Relaxed structures from a DFT study of these cases:
- a top Si atom (originally bonded to 3 N and 1 F) carrying 1 hfac (the surface has 1 F fewer) on β-Si3N4(0001) with 6.0 F and 6.0 NH per nm²
- the reaction Si* + F* + Hhfac(g) → Si(hfac)* + HF(g) at a top Si atom (originally bonded to 3 N and 1 F) on β-Si3N4(0001) with 6.0 F and 6.0 NH per nm²

They can include metastable forms and reference structures, such as a clean host or a free molecule. Learned potentials proposed many of the starting structures, and made any amorphous part.

A slab (C5F14H28N60O2Si45), relaxed in r2SCAN+rVV10 with the first 60 atoms held:
154
Lattice="13.1581 0 0 -6.5791 11.3953 0 0 0 27.5" pbc="T T F"
H 10.907 0.976 6
H 6.859 1.361 6
H 1.971 1.461 6
H 4.328 4.775 6
H 0.28 5.159 6
H 8.55 5.26 6
H -2.251 8.573 6
H 6.859 8.958 6
H 1.971 9.058 6
H 4.546 1.866 6.36
H -0.657 2.727 6.36
H 9.269 3.005 6.359
H -2.033 5.664 6.36
H 5.922 6.525 6.36
H 2.689 6.803 6.359
H 4.546 9.463 6.36
H -0.657 10.323 6.36
H -3.89 10.602 6.359
N 8.772 0 7.197
Si 10.487 0.212 7.197
Si 7.731 1.379 7.197
Si 1.52 2.207 7.197
N -0.203 2.392 7.197
N 4.609 2.426 7.197
N 8.752 2.779 7.197
N 2.193 3.798 7.197
Si 3.908 4.011 7.197
Si 1.152 5.177 7.197
Si 8.099 6.006 7.197
N -1.97 6.225 7.197
N 6.376 6.191 7.197
N 2.173 6.577 7.197
N -4.386 7.597 7.197
Si -2.672 7.809 7.197
Si 7.731 8.975 7.197
Si 1.52 9.804 7.197
N -0.203 9.989 7.197
N 4.609 10.023 7.197
N -4.406 10.375 7.197
N 4.386 0 8.649
N 10.985 1.02 8.649
N 1.97 1.372 8.649
N 6.783 1.406 8.649
Si 5.059 1.591 8.649
Si -1.152 2.42 8.649
Si 9.251 3.586 8.649
N -2.193 3.799 8.649
N 4.406 4.818 8.649
N 0.203 5.205 8.649
N 8.549 5.171 8.649
Si -1.52 5.389 8.649
Si 5.427 6.218 8.649
Si 2.672 7.384 8.649
N 4.386 7.597 8.649
N -2.173 8.617 8.649
N 1.97 8.969 8.649
N 6.782 9.003 8.649
Si 5.059 9.188 8.649
Si -1.152 10.017 8.649
Si -3.908 11.183 8.649
Si 10.486 0.199 10.091
Si 7.738 1.385 10.092
Si 1.512 2.206 10.1
N -0.216 2.381 10.102
N 4.621 2.419 10.1
N 8.754 2.793 10.102
N 2.194 3.795 10.11
Si 3.91 4.002 10.092
Si 1.162 5.184 10.091
Si 8.089 6.011 10.092
N -1.961 6.213 10.101
N 6.36 6.187 10.104
N 2.179 6.592 10.105
N -4.387 7.6 10.104
Si -2.669 7.8 10.094
Si 7.738 8.986 10.094
Si 1.507 9.807 10.094
N -0.219 9.982 10.102
N 4.621 10.012 10.104
N -4.408 10.397 10.103
N 2.191 11.394 10.103
N 10.945 1.024 11.535
N 6.793 1.377 11.538
N 4.367 4.831 11.536
N 0.215 5.169 11.533
N 8.572 5.197 11.534
N -2.204 8.619 11.542
N 1.988 8.998 11.541
N 6.797 8.981 11.542
N 4.387 0 11.64
N 1.988 1.396 11.564
Si 5.075 1.586 11.562
Si -1.17 2.4 11.558
Si 9.244 3.603 11.565
Si -1.503 5.379 11.561
Si 5.416 6.209 11.57
Si 2.666 7.408 11.571
Si 5.079 9.191 11.574
Si -1.161 10.002 11.572
Si -3.909 11.194 11.572
N 10.965 3.793 11.655
N 4.387 7.602 11.672
N -0.155 2.354 12.937
N 4.604 2.499 12.933
N 8.697 2.746 12.94
N 6.436 6.151 12.945
N -1.978 6.274 12.935
N 2.112 6.547 12.945
N -0.152 9.963 12.95
N 4.61 10.1 12.948
Si 10.458 0.231 12.984
Si 7.729 1.359 12.982
Si 1.526 2.234 12.992
Si 3.887 4.029 12.978
Si 1.143 5.162 12.979
Si 8.124 6.016 12.981
Si -2.687 7.808 12.984
Si 7.739 8.953 12.984
Si 1.529 9.819 12.988
N -4.446 10.336 12.951
N 8.766 0.003 13.139
N 2.188 3.805 13.144
N -4.384 7.594 13.132
H 4.639 1.953 13.785
H -0.634 2.599 13.793
H 9.114 3.048 13.811
H -1.929 5.76 13.806
H 5.974 6.404 13.81
H 2.524 6.852 13.818
H 4.629 9.573 13.812
H -0.634 10.266 13.795
H -3.861 10.539 13.759
F 0.178 5.147 14.245
F 10.926 1.074 14.254
F 6.784 1.38 14.265
F 4.346 4.855 14.263
F 8.618 5.192 14.254
F -2.211 8.586 14.283
F 6.773 8.927 14.255
F 2.044 8.996 14.254
O 2.039 1.413 14.383
O -2.204 11.254 14.724
C 2.311 1.735 15.625
C 4.357 0.361 15.834
F 0.148 2.693 15.799
C 3.351 1.251 16.349
C 1.375 2.72 16.337
F 1.844 3.971 16.254
F -0.176 10.618 16.258
C 5.518 0.045 16.81
F 6.145 1.171 17.181
H 3.436 1.573 17.378
F 1.255 2.42 17.636
F -1.546 10.858 17.922

A slab (C5F14H28N60O2Si45), relaxed in r2SCAN+rVV10 with the first 60 atoms held:
154
Lattice="13.1581 0 0 -6.5791 11.3953 0 0 0 27.5" pbc="T T F"
H 10.907 0.976 6
H 6.859 1.361 6
H 1.971 1.461 6
H 4.328 4.775 6
H 0.28 5.159 6
H 8.55 5.26 6
H -2.251 8.573 6
H 6.859 8.958 6
H 1.971 9.058 6
H 4.546 1.866 6.36
H -0.657 2.727 6.36
H 9.269 3.005 6.359
H -2.033 5.664 6.36
H 5.922 6.525 6.36
H 2.689 6.803 6.359
H 4.546 9.463 6.36
H -0.657 10.323 6.36
H -3.89 10.602 6.359
N 8.772 0 7.197
Si 10.487 0.212 7.197
Si 7.731 1.379 7.197
Si 1.52 2.207 7.197
N -0.203 2.392 7.197
N 4.609 2.426 7.197
N 8.752 2.779 7.197
N 2.193 3.798 7.197
Si 3.908 4.011 7.197
Si 1.152 5.177 7.197
Si 8.099 6.006 7.197
N -1.97 6.225 7.197
N 6.376 6.191 7.197
N 2.173 6.577 7.197
N -4.386 7.597 7.197
Si -2.672 7.809 7.197
Si 7.731 8.975 7.197
Si 1.52 9.804 7.197
N -0.203 9.989 7.197
N 4.609 10.023 7.197
N -4.406 10.375 7.197
N 4.386 0 8.649
N 10.985 1.02 8.649
N 1.97 1.372 8.649
N 6.783 1.406 8.649
Si 5.059 1.591 8.649
Si -1.152 2.42 8.649
Si 9.251 3.586 8.649
N -2.193 3.799 8.649
N 4.406 4.818 8.649
N 0.203 5.205 8.649
N 8.549 5.171 8.649
Si -1.52 5.389 8.649
Si 5.427 6.218 8.649
Si 2.672 7.384 8.649
N 4.386 7.597 8.649
N -2.173 8.617 8.649
N 1.97 8.969 8.649
N 6.782 9.003 8.649
Si 5.059 9.188 8.649
Si -1.152 10.017 8.649
Si -3.908 11.183 8.649
N 8.77 -0.001 10.101
Si 10.486 0.201 10.09
Si 7.738 1.385 10.091
Si 1.511 2.206 10.1
N -0.216 2.384 10.102
N 4.619 2.416 10.106
N 8.752 2.794 10.102
N 2.192 3.795 10.109
Si 3.908 4.003 10.092
Si 1.16 5.183 10.092
Si 8.089 6.01 10.092
N -1.958 6.213 10.104
N 6.361 6.184 10.103
N 2.178 6.591 10.102
N -4.385 7.598 10.103
Si -2.668 7.798 10.093
Si 7.741 8.984 10.092
Si 1.509 9.807 10.092
N -0.218 9.983 10.103
N 4.621 10.013 10.103
N -4.404 10.396 10.104
N 10.944 1.027 11.532
N 6.795 1.37 11.538
N 4.356 4.84 11.532
N 0.216 5.172 11.538
N 8.57 5.195 11.536
N -2.205 8.619 11.538
N 1.994 8.994 11.534
N 6.796 8.972 11.536
N 2.003 1.4 11.56
Si 5.077 1.587 11.571
Si -1.169 2.405 11.562
Si 9.243 3.602 11.567
Si -1.503 5.384 11.57
Si 5.416 6.207 11.568
Si 2.672 7.403 11.564
Si 5.08 9.189 11.568
Si -1.16 9.999 11.571
Si -3.908 11.195 11.574
N 10.962 3.799 11.658
N 4.391 7.602 11.665
N -2.189 11.392 11.666
N -0.155 2.351 12.927
N 4.627 2.512 12.942
N 8.697 2.74 12.943
N 6.434 6.149 12.944
N -1.969 6.288 12.948
N 2.128 6.541 12.938
N -0.141 9.949 12.947
N 4.617 10.097 12.943
N -4.458 10.328 12.943
Si 10.467 0.227 12.979
Si 7.74 1.346 12.974
Si 1.52 2.227 12.993
Si 3.887 4.033 12.978
Si 1.153 5.162 12.98
Si 8.122 6.01 12.983
Si -2.692 7.818 12.982
Si 7.731 8.942 12.979
Si 1.546 9.81 12.981
N 2.191 3.799 13.147
N 8.773 7.59 13.134
N 2.196 11.388 13.13
H 4.955 2.126 13.818
H -0.61 2.496 13.825
H 9.166 3.002 13.802
H -1.949 5.76 13.813
H 5.97 6.396 13.809
H 2.541 6.845 13.811
H 4.65 9.576 13.811
H -0.606 10.204 13.81
H -3.934 10.544 13.782
F 6.779 1.329 14.249
F 10.921 1.067 14.251
F 4.352 4.852 14.263
F 0.214 5.191 14.264
F 8.615 5.189 14.255
F -2.237 8.665 14.253
F 6.77 8.921 14.252
F 2.048 8.989 14.251
O 1.986 1.38 14.372
F 4.088 0.11 15.117
C 2.408 1.734 15.567
O -0.378 2.857 15.685
C 3.725 1.072 15.983
F 4.72 1.977 16.022
C 0.555 3.211 16.37
C 1.858 2.582 16.459
F 1.345 5.325 17.121
F 3.64 0.52 17.195
F -0.801 5.009 17.152
C 0.372 4.419 17.324
H 2.436 2.784 17.354
F 0.462 4.011 18.606

A slab (C5F14H28N60O2Si45), relaxed in r2SCAN+rVV10 with the first 60 atoms held:
154
Lattice="13.1581 0 0 -6.5791 11.3953 0 0 0 27.5" pbc="T T F"
H 10.907 0.976 6
H 6.859 1.361 6
H 1.971 1.461 6
H 4.328 4.775 6
H 0.28 5.159 6
H 8.55 5.26 6
H -2.251 8.573 6
H 6.859 8.958 6
H 1.971 9.058 6
H 4.546 1.866 6.36
H -0.657 2.727 6.36
H 9.269 3.005 6.359
H -2.033 5.664 6.36
H 5.922 6.525 6.36
H 2.689 6.803 6.359
H 4.546 9.463 6.36
H -0.657 10.323 6.36
H -3.89 10.602 6.359
N 8.772 0 7.197
Si 10.487 0.212 7.197
Si 7.731 1.379 7.197
Si 1.52 2.207 7.197
N -0.203 2.392 7.197
N 4.609 2.426 7.197
N 8.752 2.779 7.197
N 2.193 3.798 7.197
Si 3.908 4.011 7.197
Si 1.152 5.177 7.197
Si 8.099 6.006 7.197
N -1.97 6.225 7.197
N 6.376 6.191 7.197
N 2.173 6.577 7.197
N -4.386 7.597 7.197
Si -2.672 7.809 7.197
Si 7.731 8.975 7.197
Si 1.52 9.804 7.197
N -0.203 9.989 7.197
N 4.609 10.023 7.197
N -4.406 10.375 7.197
N 4.386 0 8.649
N 10.985 1.02 8.649
N 1.97 1.372 8.649
N 6.783 1.406 8.649
Si 5.059 1.591 8.649
Si -1.152 2.42 8.649
Si 9.251 3.586 8.649
N -2.193 3.799 8.649
N 4.406 4.818 8.649
N 0.203 5.205 8.649
N 8.549 5.171 8.649
Si -1.52 5.389 8.649
Si 5.427 6.218 8.649
Si 2.672 7.384 8.649
N 4.386 7.597 8.649
N -2.173 8.617 8.649
N 1.97 8.969 8.649
N 6.782 9.003 8.649
Si 5.059 9.188 8.649
Si -1.152 10.017 8.649
Si -3.908 11.183 8.649
Si 10.487 0.202 10.091
Si 7.738 1.385 10.092
Si 1.509 2.205 10.102
N -0.218 2.383 10.104
N 4.619 2.416 10.105
N 8.754 2.793 10.101
N 2.192 3.794 10.112
Si 3.908 4.001 10.092
Si 1.161 5.182 10.091
Si 8.089 6.009 10.093
N -1.956 6.215 10.103
N 6.36 6.182 10.104
N 2.178 6.591 10.102
N -4.386 7.597 10.104
Si -2.668 7.798 10.092
Si 7.74 8.984 10.091
Si 1.509 9.807 10.092
N -0.219 9.982 10.104
N 4.622 10.014 10.103
N -4.405 10.396 10.102
N 2.191 11.394 10.102
N 10.945 1.027 11.534
N 6.795 1.372 11.539
N 4.358 4.833 11.537
N 0.217 5.171 11.536
N 8.569 5.193 11.535
N -2.205 8.619 11.537
N 1.994 8.993 11.535
N 6.794 8.972 11.535
N 1.99 1.395 11.562
Si 5.078 1.588 11.569
Si -1.17 2.405 11.565
Si 9.245 3.602 11.565
Si -1.501 5.385 11.569
Si 5.415 6.205 11.569
Si 2.673 7.403 11.564
Si 5.079 9.189 11.568
Si -1.161 10 11.571
Si -3.91 11.194 11.571
N -2.194 3.8 11.658
N 4.392 7.601 11.665
N -2.191 11.394 11.666
N -0.16 2.359 12.938
N 4.619 2.509 12.94
N 8.701 2.741 12.941
N 6.434 6.148 12.944
N -1.971 6.288 12.944
N 2.136 6.536 12.935
N -0.142 9.951 12.947
N 4.614 10.096 12.944
N -4.444 10.307 12.932
Si 10.466 0.229 12.982
Si 7.738 1.352 12.978
Si 1.516 2.221 13.001
Si 3.883 4.031 12.983
Si 1.153 5.163 12.977
Si 8.122 6.005 12.984
Si -2.694 7.816 12.98
Si 7.729 8.933 12.977
Si 1.545 9.812 12.981
N 8.772 7.583 13.136
N 2.194 11.391 13.134
N 2.186 3.794 13.168
H 4.807 2.039 13.816
H -0.615 2.55 13.826
H 9.156 3.014 13.803
H -1.938 5.766 13.812
H 5.969 6.392 13.81
H 2.547 6.837 13.81
H 4.65 9.576 13.812
H -0.609 10.194 13.812
H -3.887 10.476 13.759
F 0.198 5.218 14.245
F 6.767 8.918 14.248
F 10.924 1.067 14.255
O 1.973 1.318 14.342
F 6.786 1.351 14.258
F 4.35 4.855 14.266
F 8.613 5.183 14.256
F -2.237 8.663 14.252
F 2.044 8.988 14.252
F 4.363 0.252 14.966
C 2.455 1.546 15.546
O -0.1 3.021 15.749
C 3.458 0.474 15.946
F -3.771 10.707 16.132
C 0.914 3.32 16.337
C 2.107 2.494 16.436
F 1.922 5.447 16.592
F 4.124 0.766 17.058
C 0.978 4.65 17.129
F -0.178 5.291 17.124
H 2.705 2.585 17.333
F 1.331 4.416 18.409
